Relaxed crystal structures

La8NiRh5 (I-4), relaxed in r2SCAN:
{"group": "I-4", "cell": {"a": 8.971, "c": 8.99}, "sites": [["La", "8g", 0.0533, 0.1973, 0.3229], ["La", "8g", 0.0544, 0.3031, 0.9279], ["Ni", "2a", 0, 0, 0], ["Rh", "2c", 0, 0.5, 0.25], ["Rh", "8g", 0.1284, 0.2524, 0.6243]]}

La4NiOs7 (R-3m), relaxed in r2SCAN:
{"group": "R-3m", "cell": {"a": 5.292, "c": 28.098}, "sites": [["La", "6c", 0, 0, 0.1874], ["La", "6c", 0, 0, 0.3119], ["Ni", "3a", 0, 0, 0], ["Os", "3b", 0, 0, 0.5], ["Os", "18h", 0.165, 0.835, 0.0823]]}

La4NiOs6Pt (R-3m), relaxed in r2SCAN:
{"group": "R-3m", "cell": {"a": 5.315, "c": 27.938}, "sites": [["La", "6c", 0, 0, 0.19], ["La", "6c", 0, 0, 0.3117], ["Ni", "3a", 0, 0, 0], ["Pt", "3b", 0, 0, 0.5], ["Os", "18h", 0.1651, 0.8349, 0.0818]]}

La3Ni2N3 (I4/mmm), relaxed in r2SCAN:
{"group": "I4/mmm", "cell": {"a": 3.732, "c": 19.384}, "sites": [["La", "2b", 0, 0, 0.5], ["La", "4e", 0, 0, 0.3149], ["Ni", "4e", 0, 0, 0.0942], ["N", "2a", 0, 0, 0], ["N", "4e", 0, 0, 0.1905]]}

LaNiC (P42/mmc), relaxed in r2SCAN:
{"group": "P4_2/mmc", "cell": {"a": 3.679, "c": 7.662}, "sites": [["La", "2e", 0, 0, 0.25], ["Ni", "2b", 0.5, 0.5, 0], ["C", "2c", 0, 0.5, 0]]}

La3Ni2C2 (I-4m2), relaxed in r2SCAN:
{"group": "I-4m2", "cell": {"a": 3.702, "c": 21.937}, "sites": [["La", "2a", 0, 0, 0], ["La", "4e", 0, 0, 0.1686], ["Ni", "4e", 0, 0, 0.4108], ["C", "4f", 0, 0.5, 0.088]]}

La5Ni4C4 (I-4m2), relaxed in r2SCAN:
{"group": "I-4m2", "cell": {"a": 3.69, "c": 37.313}, "sites": [["La", "2a", 0, 0, 0], ["La", "4e", 0, 0, 0.1022], ["La", "4e", 0, 0, 0.2018], ["Ni", "4e", 0, 0, 0.4486], ["Ni", "4e", 0, 0, 0.3448], ["C", "4f", 0, 0.5, 0.0512], ["C", "4f", 0, 0.5, 0.8457]]}
